Relaxed point defects in MgAl2Te2S2 (R-3m)

Each is one defect in a periodic cell, named by the atoms that it adds and removes. Nearby atoms may have rearranged, and its site needn't be the most stable one. Unless it was free, the lattice is the bulk crystal's, which may come from another functional.

S in place of one Mg atom (Al14Mg6S15Te14, charge -1, atomic moments summing to 0.6 μB), loosely relaxed in r2SCAN+rVV10:
49
Lattice="-10.0413 3.4784 0 -2.0083 10.4353 0 -2.0083 -1.1595 -13.0613" pbc="T T T"
S -6.03 3.463 -11.853
S -4.558 0.362 -11.768
S -12.03 6.972 -11.823
S -8.053 6.964 -11.812
S -10.022 10.417 -11.827
S -9.905 3.518 -11.701
S -3.991 6.825 -11.706
S -4.807 9.67 -11.721
Al -5.832 3.366 -9.689
Al -7.881 6.836 -9.655
Al -11.867 6.873 -9.665
Al -5.694 10.246 -9.679
Al -9.84 10.327 -9.662
Al -3.829 6.841 -9.552
Al -9.839 3.382 -9.549
Te -7.803 2.193 -8.362
Te -3.814 2.181 -8.427
Te -5.88 5.663 -8.361
Te -7.795 9.162 -8.421
Te -9.884 5.722 -8.328
Te -11.828 9.155 -8.343
Te -3.76 9.126 -8.183
Te -6.115 3.534 -4.791
Te -2.052 3.525 -4.774
Te -10.1 10.477 -4.777
Te -6.086 10.467 -4.781
Te -10.1 3.519 -4.661
Te -8.092 6.978 -4.747
Te -4.092 6.999 -4.734
Al -4.103 2.371 -3.563
Al -6.094 5.821 -3.458
Al -2.071 5.845 -3.507
Al -8.103 9.305 -3.509
Al -8.066 2.334 -3.422
Al -10.115 5.859 -3.417
Al -4.114 9.312 -3.423
S -4.068 2.37 -1.4
S -6.066 5.785 -1.29
S -10.118 5.939 -1.28
S -2.063 5.924 -1.333
S -8.125 9.246 -1.339
S -4.194 9.274 -1.285
S -9.989 12.717 -1.29
Mg -2.033 3.641 -0.23
Mg -6.171 10.414 -0.228
Mg -6.084 3.456 -0.072
Mg -10.052 10.494 -0.05
Mg -8.085 6.913 -0.027
Mg -4.061 7.033 -0.024

S in place of one Al atom (Al13Mg7S15Te14, charge +1), relaxed in r2SCAN+rVV10:
49
Lattice="-10.0413 3.4784 0 -2.0083 10.4353 0 -2.0083 -1.1595 -13.0613" pbc="T T T"
Mg -11.903 2.396 -12.953
Mg -6.027 5.619 -12.942
Mg -8.177 9.355 -12.949
S -4.009 -0.059 -11.836
S -6.012 3.379 -11.758
S -9.968 3.532 -11.774
S -12.047 6.959 -11.819
S -7.994 6.975 -11.826
S -4.054 6.973 -11.831
S -10.122 10.469 -11.761
Al -6 10.41 -9.651
Al -6.004 3.447 -9.58
Al -10.004 3.481 -9.597
Al -12.026 6.945 -9.643
Al -8.005 6.948 -9.64
Al -3.999 6.947 -9.648
Al -10.04 10.437 -9.584
Te -3.981 2.283 -8.359
Te -10.02 5.806 -8.355
Te -6.005 5.79 -8.361
Te -12.059 9.253 -8.351
Te -8.011 9.261 -8.364
Te -4 9.255 -8.372
Te -8.024 2.31 -8.301
Te -10.016 3.553 -4.788
Te -4.041 6.948 -4.761
Te -6.078 10.497 -4.805
Te -6.032 3.466 -4.748
Te -2.026 3.52 -4.727
Te -8.038 6.973 -4.723
Te -10.057 10.45 -4.734
Al -8.06 2.339 -3.466
Al -10.059 5.832 -3.451
Al -6.041 5.79 -3.454
Al -8.038 9.305 -3.461
Al -4.016 2.322 -3.448
Al -2.022 5.822 -3.445
S -4.044 9.282 -3.238
S -4.019 2.3 -1.275
S -10.041 5.783 -1.278
S -6.012 5.796 -1.28
S -2.034 5.804 -1.273
S -4.028 9.246 -1.259
S -8.022 9.304 -1.285
S -10.07 12.763 -1.29
Mg -6.03 3.473 -0.019
Mg -1.991 3.454 -0.015
Mg -8.026 6.986 -0.029
Mg -10.068 10.433 -0.024

S in place of one Al atom (Al13Mg7S15Te14, charge +2, atomic moments summing to 0.6 μB), loosely relaxed in r2SCAN+rVV10:
49
Lattice="-10.0413 3.4784 0 -2.0083 10.4353 0 -2.0083 -1.1595 -13.0613" pbc="T T T"
Mg -8.036 2.315 -13.05
Mg -3.993 2.288 -13.05
Mg -10.032 5.83 -13.059
Mg -12.083 9.271 -13.058
Mg -11.878 2.412 -12.926
Mg -6.024 5.589 -12.911
Mg -8.203 9.373 -12.911
S -4.008 -0.082 -11.862
S -4.074 6.984 -11.862
S -9.953 3.544 -11.764
S -12.047 6.954 -11.807
S -7.971 6.988 -11.846
S -6.006 3.359 -11.747
S -10.144 10.478 -11.746
Al -4.005 6.947 -9.672
Al -7.991 6.952 -9.653
Al -6.001 10.401 -9.671
Al -5.998 3.438 -9.566
Al -9.998 3.482 -9.585
Al -12.026 6.94 -9.629
Al -10.044 10.439 -9.565
Te -3.979 2.264 -8.357
Te -10.002 5.811 -8.359
Te -6.001 5.789 -8.37
Te -12.072 9.257 -8.362
Te -8.007 9.26 -8.374
Te -4.003 9.252 -8.391
Te -8.02 2.314 -8.289
Te -10.029 3.548 -4.778
Te -6.027 3.486 -4.783
Te -2.046 3.524 -4.756
Te -4.036 6.965 -4.751
Te -10.04 10.463 -4.755
Te -6.065 10.472 -4.763
Te -8.042 6.963 -4.749
Al -8.028 2.34 -3.449
Al -4.031 2.367 -3.427
Al -6.073 5.784 -3.43
Al -1.987 5.808 -3.43
Al -10.076 5.865 -3.436
Al -8.08 9.272 -3.429
S -4.051 9.28 -3.356
S -4.039 9.241 -1.4
S -4.018 2.3 -1.268
S -10.038 5.786 -1.277
S -6.01 5.802 -1.269
S -2.027 5.798 -1.27
S -8.025 9.298 -1.268
S -10.064 12.765 -1.285

Te in place of one Mg atom (Al14Mg6S14Te15, charge +1, atomic moments summing to 0.6 μB), relaxed in r2SCAN+rVV10:
49
Lattice="-10.0413 3.4784 0 -2.0083 10.4353 0 -2.0083 -1.1595 -13.0613" pbc="T T T"
Mg -8.08 9.302 -13.057
Mg -6.073 5.683 -13.022
Mg -12.027 9.15 -13.009
S -4.053 0.094 -11.821
S -6.057 3.408 -11.771
S -9.981 3.557 -11.821
S -12.011 6.899 -11.773
S -7.999 6.973 -11.78
S -10.054 10.427 -11.782
S -4.016 6.564 -11.687
Al -10.012 3.441 -9.613
Al -6.01 3.442 -9.594
Al -12.009 6.938 -9.601
Al -7.997 6.914 -9.605
Al -10.022 10.398 -9.608
Al -5.991 10.41 -9.613
Al -3.982 6.813 -9.538
Te -8.003 9.243 -8.362
Te -3.992 9.207 -8.411
Te -8.03 2.272 -8.341
Te -3.989 2.286 -8.35
Te -10.016 5.745 -8.344
Te -6.028 5.736 -8.282
Te -11.985 9.219 -8.273
Te -2.073 3.54 -4.793
Te -8.028 7.022 -4.789
Te -10.065 3.544 -4.652
Te -6.055 3.511 -4.708
Te -4.043 7.006 -4.727
Te -10.066 10.467 -4.717
Te -6.027 10.479 -4.726
Al -8.064 2.343 -3.452
Al -4.037 2.354 -3.461
Al -6.061 5.841 -3.464
Al -2.049 5.819 -3.467
Al -10.074 5.943 -3.532
Al -8.046 9.312 -3.473
Al -4.046 9.31 -3.454
S -10.039 6.19 -1.384
S -4.003 2.325 -1.287
S -6.057 5.778 -1.289
S -2.046 5.851 -1.295
S -7.998 9.342 -1.296
S -4.073 9.195 -1.245
S -10.008 12.657 -1.243
Mg -2.027 3.598 -0.06
Te 0 -0.001 -0.002
Mg -5.976 3.45 -0.01
Mg -7.984 7.065 -0.046

Te in place of one Al atom (Al13Mg7S14Te15, charge +3), loosely relaxed in r2SCAN+rVV10:
49
Lattice="-10.0413 3.4784 0 -2.0083 10.4353 0 -2.0083 -1.1595 -13.0613" pbc="T T T"
Mg -8.033 2.314 -13.035
Mg -3.994 2.3 -13.032
Mg -10.042 5.815 -13.039
Mg -12.062 9.266 -13.045
Mg -11.912 2.393 -12.934
Mg -6.023 5.614 -12.921
Mg -8.168 9.361 -12.914
S -4.004 -0.051 -11.83
S -6.012 3.379 -11.755
S -9.976 3.526 -11.771
S -12.047 6.951 -11.794
S -7.986 6.977 -11.818
S -4.056 6.968 -11.846
S -10.122 10.469 -11.757
Al -4.002 6.949 -9.658
Al -6.005 3.441 -9.577
Al -10.009 3.477 -9.596
Al -12.036 6.944 -9.619
Al -7.99 6.953 -9.63
Al -10.043 10.437 -9.579
Al -6.01 10.414 -9.644
Te -10.004 5.805 -8.355
Te -5.993 5.787 -8.366
Te -12.06 9.262 -8.35
Te -8.01 9.269 -8.36
Te -3.998 9.253 -8.368
Te -8.021 2.313 -8.302
Te -3.984 2.276 -8.347
Te -9.897 3.613 -4.881
Te -4.034 6.811 -4.856
Te -6.028 3.518 -4.799
Te -2.03 3.485 -4.781
Te -8.037 6.994 -4.779
Te -10.067 10.473 -4.772
Te -6.184 10.516 -4.834
Te -4.028 9.29 -3.481
Al -7.99 2.329 -3.434
Al -4.042 2.414 -3.421
Al -6.123 5.78 -3.414
Al -1.972 5.756 -3.423
Al -10.046 5.894 -3.431
Al -8.145 9.267 -3.406
S -4.01 2.302 -1.273
S -10.041 5.78 -1.283
S -6.018 5.807 -1.267
S -2.017 5.795 -1.274
S -8.022 9.285 -1.26
S -10.059 12.764 -1.283
S -4.042 9.241 -1.177

Mg in place of one S atom (Al14Mg8S13Te14, charge +4), loosely relaxed in r2SCAN+rVV10:
49
Lattice="-10.0413 3.4784 0 -2.0083 10.4353 0 -2.0083 -1.1595 -13.0613" pbc="T T T"
Mg -9.931 5.899 -13.053
Mg -12.063 9.255 -13.058
Mg -3.885 2.528 -13.022
Mg -8.112 2.384 -12.927
Mg -6.051 5.486 -12.832
Mg -8.407 9.297 -12.779
Mg -13.605 12.575 -12.386
S -3.856 -0.216 -11.991
S -7.904 6.984 -11.86
S -5.991 3.235 -11.751
S -11.926 6.993 -11.802
S -4.053 6.804 -11.664
S -10.185 10.54 -11.683
S -9.899 3.65 -11.581
Al -7.948 6.888 -9.656
Al -5.978 10.372 -9.745
Al -5.977 3.36 -9.553
Al -11.925 6.932 -9.62
Al -3.952 6.746 -9.475
Al -10.036 10.418 -9.504
Al -9.818 3.528 -9.393
Te -3.892 2.217 -8.455
Te -7.936 9.217 -8.455
Te -6.022 5.682 -8.314
Te -3.941 9.217 -8.349
Te -7.928 2.239 -8.154
Te -9.952 5.845 -8.246
Te -11.972 9.177 -8.229
Al -4.231 9.273 -5.524
Te -6.396 10.62 -5.112
Te -4.147 6.769 -4.93
Te -2.127 3.564 -4.794
Te -8.064 7.035 -4.834
Te -10.175 10.511 -4.687
Te -6.236 3.527 -4.632
Te -10.468 3.426 -3.963
Al -4.118 2.334 -3.593
Al -10.09 6.071 -3.573
Al -2.125 5.875 -3.454
Al -8.102 9.325 -3.513
Al -6.151 5.865 -3.423
Al -10.132 12.726 -3.289
Mg -1.729 0.928 -1.572
S -3.84 2.047 -1.408
S -10.003 6.007 -1.364
S -2.094 5.916 -1.27
S -8.012 9.314 -1.33
S -6.022 5.784 -1.246
S -10.054 12.779 -1.11

Mg in place of one S atom (Al14Mg8S13Te14, charge -4), loosely relaxed in r2SCAN+rVV10:
49
Lattice="-10.0413 3.4784 0 -2.0083 10.4353 0 -2.0083 -1.1595 -13.0613" pbc="T T T"
Mg -7.958 2.329 -13.045
Mg -11.808 2.431 -12.873
Mg -8.171 9.058 -12.877
S -4.095 6.984 -11.88
S -4.054 -0.062 -11.774
S -5.957 3.475 -11.827
S -8.022 6.83 -11.755
S -12.082 7.021 -11.756
S -10.005 10.413 -11.751
S -9.925 3.528 -11.545
Al -4.143 6.982 -9.699
Al -6.008 3.405 -9.648
Al -12.07 7.047 -9.586
Al -8.052 6.98 -9.584
Al -10.017 10.461 -9.581
Al -6.044 10.466 -9.605
Al -10.047 3.51 -9.344
Te -6.059 5.733 -8.366
Te -12.122 9.375 -8.369
Te -7.956 2.293 -8.271
Te -4.003 2.35 -8.285
Te -10.078 5.943 -8.29
Te -4.125 9.212 -8.331
Te -8.028 9.287 -8.291
Te -10.096 3.529 -5.901
Te -4.027 6.997 -4.72
Te -1.881 3.381 -4.628
Te -6.171 3.524 -4.622
Te -8.13 6.904 -4.593
Te -10.026 10.551 -4.62
Te -5.986 10.385 -4.518
Al -4.076 2.402 -3.609
Al -2.004 5.777 -3.572
Al -2.927 9.4 -3.641
Al -6.034 5.872 -3.482
Al -8.091 9.263 -3.461
Al -10.02 4.936 -3.353
Al -8.496 2.683 -3.253
Mg -4.351 10.794 -1.905
S -3.912 2.375 -1.38
S -6.036 5.806 -1.256
S -2.057 5.85 -1.339
S -8.149 9.226 -1.238
S -10.05 5.783 -1.128
S -9.896 12.788 -1.088
Mg -1.956 3.526 -0.068
Mg -4.045 6.964 -0.099
Mg -10.087 10.453 -0.102
Mg -8.084 6.934 -0.003

Mg in place of one S atom (Al14Mg8S13Te14, charge +3, atomic moments summing to 0.3 μB), relaxed in r2SCAN+rVV10:
49
Lattice="-10.0413 3.4784 0 -2.0083 10.4353 0 -2.0083 -1.1595 -13.0613" pbc="T T T"
Mg -8.087 2.354 -13.016
Mg -3.943 2.449 -12.989
Mg -9.938 5.866 -13.008
Mg -6.039 5.495 -12.866
Mg -11.642 2.263 -12.657
Mg -8.452 9.279 -12.699
S -3.99 -0.179 -12.008
S -11.978 6.943 -11.815
S -4.09 6.894 -11.839
S -7.923 6.97 -11.829
S -6.021 3.268 -11.746
S -9.896 3.627 -11.682
S -10.253 10.547 -11.701
Al -5.993 10.349 -9.753
Al -6.015 3.395 -9.551
Al -12.003 6.93 -9.624
Al -7.987 6.908 -9.621
Al -4 6.88 -9.637
Al -9.971 3.491 -9.489
Al -10.082 10.437 -9.515
Te -3.964 2.203 -8.443
Te -6.002 5.737 -8.353
Te -4.021 9.221 -8.431
Te -7.992 9.253 -8.436
Te -10.007 5.828 -8.31
Te -12.076 9.218 -8.315
Te -8.01 2.29 -8.224
Te -6.117 10.501 -4.861
Te -10.015 3.531 -4.812
Te -2.036 3.524 -4.777
Te -6.1 3.55 -4.758
Te -7.997 7.044 -4.765
Te -4.037 6.957 -4.731
Te -10.071 10.472 -4.704
Al -4.071 9.339 -3.737
Al -4.099 2.378 -3.591
Al -10.009 5.881 -3.599
Al -2.026 5.811 -3.454
Al -8.056 9.332 -3.458
Al -8.069 2.351 -3.447
Al -6.06 5.833 -3.439
Mg -1.995 0.873 -1.547
S -3.988 2.202 -1.378
S -10.071 5.715 -1.384
S -6.019 5.791 -1.258
S -2.057 5.802 -1.273
S -8.027 9.274 -1.272
S -10.044 12.757 -1.259
Mg -10.094 10.405 -0.039

Mg in place of one S atom (Al14Mg8S13Te14, charge -3, atomic moments summing to 0.3 μB), loosely relaxed in r2SCAN+rVV10:
49
Lattice="-10.0413 3.4784 0 -2.0083 10.4353 0 -2.0083 -1.1595 -13.0613" pbc="T T T"
Mg -7.98 2.34 -12.966
Mg -11.682 2.46 -12.962
Mg -5.986 5.528 -12.964
Mg -10.008 5.845 -13.014
Mg -3.822 2.381 -12.947
Mg -8.294 9.373 -12.919
S -4.038 -0.144 -12.024
S -7.926 7.016 -11.882
S -4.107 6.98 -11.947
S -5.914 3.315 -11.757
S -11.992 7.053 -11.662
S -10.098 10.486 -11.652
S -9.859 3.587 -11.589
Al -4.437 0.196 -9.816
Al -4.114 6.98 -9.752
Al -8.024 6.952 -9.681
Al -5.973 3.203 -9.56
Al -12.055 7.084 -9.477
Al -9.916 10.495 -9.477
Al -10.12 3.484 -9.402
Te -4.341 9.316 -8.634
Te -6.045 5.689 -8.498
Te -12.132 9.453 -8.352
Te -10.019 5.892 -8.32
Te -8.031 2.325 -8.185
Te -3.919 2.358 -8.183
Te -8.072 9.132 -8.213
Te -10.397 3.369 -5.793
Te -6.291 3.506 -4.656
Te -6.095 10.337 -4.693
Te -8.096 6.887 -4.623
Te -4.035 7.024 -4.587
Te -10.103 10.466 -4.605
Te -2.002 3.292 -4.542
Al -4.272 2.263 -3.676
Al -9.681 4.852 -3.63
Al -2.066 5.69 -3.496
Al -8.104 9.269 -3.463
Al -6.021 5.819 -3.443
Al -3.023 9.427 -3.337
Al -10.54 12.901 -3.217
Mg -1.895 1.261 -2.094
S -4.035 2.233 -1.413
S -2.009 5.741 -1.266
S -5.996 5.781 -1.217
S -9.946 5.89 -1.152
S -8.044 9.281 -1.236
S -9.815 12.734 -1.089
Mg -10.064 10.439 -0.032

Mg in place of one Te atom (Al14Mg8S14Te13, charge +2), relaxed in r2SCAN+rVV10:
49
Lattice="-10.0413 3.4784 0 -2.0083 10.4353 0 -2.0083 -1.1595 -13.0613" pbc="T T T"
Mg -12.033 9.328 -13.059
S -4.002 7.019 -11.851
S -3.949 -0.016 -11.845
S -10.041 3.484 -11.791
S -5.97 3.466 -11.768
S -8.019 6.944 -11.843
S -12.033 7.017 -11.82
S -9.969 10.456 -11.781
Al -9.628 3.78 -9.735
Al -7.995 6.942 -9.689
Al -12.094 7.104 -9.652
Al -4.115 7.545 -9.725
Al -5.534 10.033 -9.729
Al -5.826 3.25 -9.621
Al -10.085 10.506 -9.626
Te -5.892 5.81 -8.514
Te -7.864 9.288 -8.478
Te -3.8 2.059 -8.402
Te -12.164 9.516 -8.412
Te -7.97 2.365 -8.287
Te -10.044 5.928 -8.33
Mg -6.3 7.839 -6.556
Te -10.057 3.467 -4.78
Te -6.049 3.517 -4.76
Te -2.027 3.501 -4.804
Te -6.038 10.426 -4.754
Te -10.034 10.457 -4.768
Te -4.06 6.967 -4.733
Te -8.058 6.963 -4.558
Al -8.045 2.336 -3.455
Al -4.039 2.395 -3.485
Al -10.192 5.729 -3.455
Al -1.949 5.778 -3.473
Al -4.024 9.289 -3.471
Al -6.012 5.756 -3.363
Al -8.067 9.355 -3.395
S -3.975 2.313 -1.324
S -10.014 5.807 -1.306
S -2.007 5.816 -1.314
S -4.046 9.255 -1.324
S -10.014 12.795 -1.291
S -5.988 5.781 -1.211
S -8.023 9.33 -1.244
Mg -2.067 10.399 -0.115
Mg -5.966 3.459 -0.022
Mg -1.965 3.49 -0.005
Mg -8.024 6.997 -0.027
Mg -3.975 6.979 -0.001
Mg -5.971 10.444 -0.008

Mg in place of one Te atom (Al14Mg8S14Te13, charge +4), loosely relaxed in r2SCAN+rVV10:
49
Lattice="-10.0413 3.4784 0 -2.0083 10.4353 0 -2.0083 -1.1595 -13.0613" pbc="T T T"
S -3.962 0.024 -11.907
S -3.973 7.007 -11.869
S -10.064 3.479 -11.83
S -12.057 6.994 -11.804
S -8.011 6.961 -11.846
S -9.985 10.47 -11.781
S -6.008 3.509 -11.665
Al -4.306 0.338 -9.863
Al -3.834 6.373 -9.875
Al -9.423 3.788 -9.849
Al -11.902 6.926 -9.661
Al -7.945 6.995 -9.712
Al -10.09 10.51 -9.643
Al -5.928 3.376 -9.511
Te -5.907 5.872 -8.368
Te -7.871 9.298 -8.391
Te -3.839 2.282 -8.255
Te -9.913 5.817 -8.306
Te -11.955 9.256 -8.269
Te -8.017 2.308 -8.232
Mg -6.175 8.054 -6.339
Te -10.077 3.466 -4.797
Te -6.064 3.531 -4.775
Te -2.031 3.5 -4.802
Te -10.032 10.453 -4.771
Te -4.049 6.985 -4.693
Te -6.016 10.452 -4.683
Te -8.068 6.967 -4.605
Al -8.059 2.342 -3.49
Al -4.062 2.459 -3.472
Al -10.192 5.72 -3.483
Al -1.935 5.77 -3.475
Al -6.035 5.768 -3.384
Al -8.079 9.337 -3.408
Al -3.992 9.302 -3.422
S -4.011 2.348 -1.31
S -10.026 5.835 -1.331
S -2.019 5.812 -1.311
S -8.03 9.31 -1.251
S -3.999 9.295 -1.265
S -10.015 12.769 -1.317
S -5.995 5.793 -1.227
Mg -10.008 3.508 -0.219
Mg -6.01 3.48 -0.055
Mg -1.999 3.519 -0.091
Mg -8.024 6.989 -0.062
Mg -4.007 6.971 -0.057
Mg -6.018 10.45 -0.08
Mg -10.019 10.462 -0.085

Mg in place of one Te atom (Al14Mg8S14Te13, charge -2), relaxed in r2SCAN+rVV10:
49
Lattice="-10.0413 3.4784 0 -2.0083 10.4353 0 -2.0083 -1.1595 -13.0613" pbc="T T T"
Mg -8.022 2.312 -13.012
Mg -3.994 2.287 -13.013
Mg -10.038 5.795 -13.023
Mg -6.004 5.798 -13.042
Mg -12.053 9.277 -13.002
Mg -7.991 9.266 -13.009
S -3.962 -0.033 -11.845
S -5.998 3.442 -11.808
S -10.007 3.519 -11.847
S -8.013 6.94 -11.797
S -12.056 6.978 -11.774
S -4.029 6.952 -11.849
S -10.018 10.418 -11.792
Al -5.228 9.975 -9.752
Al -10.583 3.578 -9.675
Al -4.384 7.405 -9.679
Al -6.031 3.309 -9.612
Al -8.022 6.957 -9.594
Al -12.149 7.06 -9.569
Al -10.021 10.432 -9.585
Te -3.938 2.038 -8.455
Te -8.229 2.376 -8.468
Te -7.88 9.297 -8.45
Te -12.241 9.498 -8.471
Te -6.034 5.665 -8.399
Te -10.085 5.924 -8.374
Mg -3.725 9.154 -7.351
Te -6.032 3.489 -4.757
Te -2.021 3.5 -4.761
Te -4.032 6.965 -4.774
Te -6.054 10.454 -4.769
Te -10.035 3.517 -4.737
Te -8.022 6.986 -4.748
Te -10.049 10.453 -4.739
Al -8.036 2.337 -3.454
Al -4.028 2.332 -3.463
Al -10.044 5.848 -3.469
Al -2.03 5.805 -3.46
Al -4.047 9.288 -3.491
Al -6.032 5.798 -3.447
Al -8.049 9.289 -3.44
S -4.012 2.307 -1.3
S -10.037 5.843 -1.312
S -6.019 5.788 -1.286
S -2.008 5.782 -1.298
S -8.03 9.276 -1.274
S -4.031 9.257 -1.338
S -10.023 12.744 -1.293
Mg -10.025 3.492 -0.005

Mg in place of one Te atom (Al14Mg8S14Te13, charge -4), relaxed in r2SCAN+rVV10:
49
Lattice="-10.0413 3.4784 0 -2.0083 10.4353 0 -2.0083 -1.1595 -13.0613" pbc="T T T"
Mg -8.09 2.318 -12.957
Mg -4.033 2.271 -12.963
Mg -6.025 5.796 -12.963
Mg -12.098 9.284 -12.96
Mg -8.031 9.274 -12.968
Mg -4.032 9.266 -12.992
Mg -10.071 5.755 -12.948
S -4.025 -0.024 -11.828
S -10.071 3.462 -11.811
S -6.035 3.455 -11.786
S -12.06 6.94 -11.778
S -8.046 6.95 -11.788
S -4.041 6.959 -11.827
S -10.071 10.427 -11.788
Al -10.625 3.081 -9.592
Al -5.995 3.453 -9.554
Al -8.013 6.951 -9.553
Al -3.965 7.641 -9.611
Al -5.4 10.078 -9.62
Al -10.058 10.42 -9.553
Al -11.997 6.906 -9.544
Te -12.134 9.269 -8.454
Te -7.955 9.322 -8.483
Te -3.988 2.206 -8.449
Te -8.069 2.334 -8.433
Te -9.99 5.666 -8.45
Te -5.951 5.815 -8.45
Mg -3.982 9.235 -7.425
Te -10.069 3.507 -4.807
Te -6.053 3.507 -4.785
Te -2.028 3.493 -4.752
Te -4.048 6.973 -4.827
Te -6.078 10.457 -4.785
Te -8.04 6.984 -4.734
Te -10.075 10.449 -4.739
Al -4.061 2.336 -3.469
Al -8.069 2.36 -3.483
Al -10.05 5.807 -3.465
Al -2.07 5.804 -3.457
Al -4.059 9.283 -3.506
Al -6.022 5.8 -3.435
Al -8.073 9.298 -3.428
S -4.056 2.321 -1.306
S -10.076 5.81 -1.31
S -6.058 5.784 -1.272
S -2.038 5.774 -1.294
S -4.065 9.248 -1.35
S -8.066 9.267 -1.267
S -10.056 12.734 -1.329

Mg in place of one Te atom (Al14Mg8S14Te13, charge +1, atomic moments summing to 0.4 μB), loosely relaxed in r2SCAN+rVV10:
49
Lattice="-10.0413 3.4784 0 -2.0083 10.4353 0 -2.0083 -1.1595 -13.0613" pbc="T T T"
Mg -5.965 5.836 -13.05
Mg -7.966 2.322 -13.047
Mg -3.943 2.321 -13.034
Mg -12.005 9.326 -13.033
Mg -7.931 9.287 -13.023
S -9.983 3.529 -11.853
S -7.995 6.945 -11.857
S -3.863 -0.014 -11.806
S -5.957 3.464 -11.787
S -12.029 7.024 -11.801
S -3.976 7.047 -11.803
S -9.952 10.441 -11.764
Al -10.399 3.545 -9.703
Al -8.046 6.89 -9.694
Al -5.251 10.139 -9.695
Al -6.011 3.22 -9.63
Al -12.122 7.08 -9.62
Al -4.118 7.394 -9.637
Al -10.08 10.491 -9.592
Te -7.786 9.276 -8.564
Te -5.967 5.724 -8.492
Te -3.911 2.104 -8.411
Te -8.203 2.38 -8.387
Te -10.089 5.901 -8.371
Te -12.155 9.457 -8.375
Mg -6.216 7.907 -6.673
Te -10.042 3.478 -4.78
Te -6.023 3.506 -4.764
Te -2.024 3.523 -4.804
Te -10.016 10.455 -4.775
Te -4.037 7.002 -4.737
Te -6.01 10.44 -4.734
Te -8.023 6.991 -4.639
Al -8.028 2.335 -3.463
Al -4.014 2.4 -3.46
Al -10.151 5.768 -3.497
Al -1.938 5.798 -3.466
Al -6.004 5.772 -3.408
Al -8.048 9.347 -3.402
Al -3.999 9.312 -3.438
S -9.996 5.858 -1.352
S -3.951 2.31 -1.3
S -5.958 5.797 -1.261
S -1.989 5.834 -1.308
S -7.992 9.327 -1.252
S -3.969 9.292 -1.292
S -9.977 12.771 -1.301
Mg -9.972 3.525 -0.062
Mg -8 6.989 -0.009

Mg in place of one Te atom (Al14Mg8S14Te13, charge +3, atomic moments summing to 0.3 μB), relaxed in r2SCAN+rVV10:
49
Lattice="-10.0413 3.4784 0 -2.0083 10.4353 0 -2.0083 -1.1595 -13.0613" pbc="T T T"
S -3.96 0.002 -11.875
S -3.994 7.003 -11.86
S -10.045 3.474 -11.805
S -5.983 3.481 -11.758
S -8.018 6.947 -11.837
S -12.033 6.999 -11.824
S -9.976 10.454 -11.79
Al -9.578 3.79 -9.771
Al -12.037 7.05 -9.667
Al -8.003 6.961 -9.693
Al -4.004 7.083 -9.72
Al -5.884 10.375 -9.74
Al -5.882 3.311 -9.612
Al -10.088 10.524 -9.647
Te -5.945 5.822 -8.42
Te -7.9 9.284 -8.415
Te -3.851 2.189 -8.323
Te -7.994 2.353 -8.276
Te -10.026 5.89 -8.313
Te -12.071 9.408 -8.341
Mg -6.208 7.964 -6.458
Te -10.051 3.461 -4.785
Te -6.036 3.513 -4.773
Te -2.014 3.497 -4.805
Te -10.017 10.457 -4.775
Te -4.042 6.972 -4.718
Te -6.014 10.428 -4.736
Te -8.048 6.961 -4.589
Al -8.034 2.336 -3.467
Al -4.032 2.416 -3.486
Al -10.177 5.722 -3.467
Al -1.926 5.774 -3.481
Al -6.012 5.755 -3.381
Al -8.058 9.341 -3.412
Al -3.998 9.291 -3.445
S -3.975 2.316 -1.324
S -10.02 5.812 -1.315
S -2.008 5.826 -1.32
S -8.019 9.312 -1.258
S -4.023 9.265 -1.293
S -10.011 12.778 -1.298
S -5.998 5.78 -1.226
Mg -10.055 3.464 -0.138
Mg -1.977 3.52 -0.053
Mg -5.997 10.432 -0.05
Mg -5.975 3.459 -0.043
Mg -8.026 6.986 -0.048
Mg -4.004 6.964 -0.031
Mg -10.009 10.464 -0.041

Mg in place of one Te atom (Al14Mg8S14Te13, charge -1, atomic moments summing to 0.3 μB), loosely relaxed in r2SCAN+rVV10:
49
Lattice="-10.0413 3.4784 0 -2.0083 10.4353 0 -2.0083 -1.1595 -13.0613" pbc="T T T"
Mg -8.023 2.314 -13.017
Mg -3.984 2.289 -13.014
Mg -10.045 5.803 -13.035
Mg -12.044 9.28 -13.041
Mg -7.983 9.266 -13.003
S -4.04 6.952 -11.874
S -3.914 -0.052 -11.793
S -5.997 3.441 -11.808
S -10.044 3.524 -11.814
S -8.017 6.942 -11.797
S -12.062 7.003 -11.775
S -10.019 10.426 -11.796
Al -4.446 7.325 -9.735
Al -5.362 9.946 -9.667
Al -6.005 3.324 -9.622
Al -10.475 3.629 -9.634
Al -8.036 6.967 -9.604
Al -12.166 7.082 -9.581
Al -10.027 10.471 -9.6
Te -12.253 9.553 -8.465
Te -3.934 2.054 -8.448
Te -8.179 2.396 -8.43
Te -6.057 5.666 -8.388
Te -10.1 5.981 -8.354
Te -7.916 9.299 -8.428
Mg -3.5 9.021 -7.55
Te -2.035 3.501 -4.76
Te -8.034 6.975 -4.752
Te -10.057 3.5 -4.729
Te -6.025 3.482 -4.737
Te -4.045 6.964 -4.745
Te -10.045 10.442 -4.748
Te -6.052 10.456 -4.749
Al -8.036 2.32 -3.461
Al -2.02 5.807 -3.466
Al -10.063 5.851 -3.477
Al -4.062 9.286 -3.472
Al -4.021 2.328 -3.439
Al -6.061 5.79 -3.444
Al -8.051 9.277 -3.445
S -3.994 2.298 -1.273
S -10.037 5.83 -1.316
S -6.024 5.789 -1.28
S -2.009 5.786 -1.304
S -8.027 9.279 -1.279
S -4.033 9.267 -1.321
S -10.026 12.758 -1.296
Mg -10.03 3.488 -0.026
Mg -4.007 6.953 -0.005
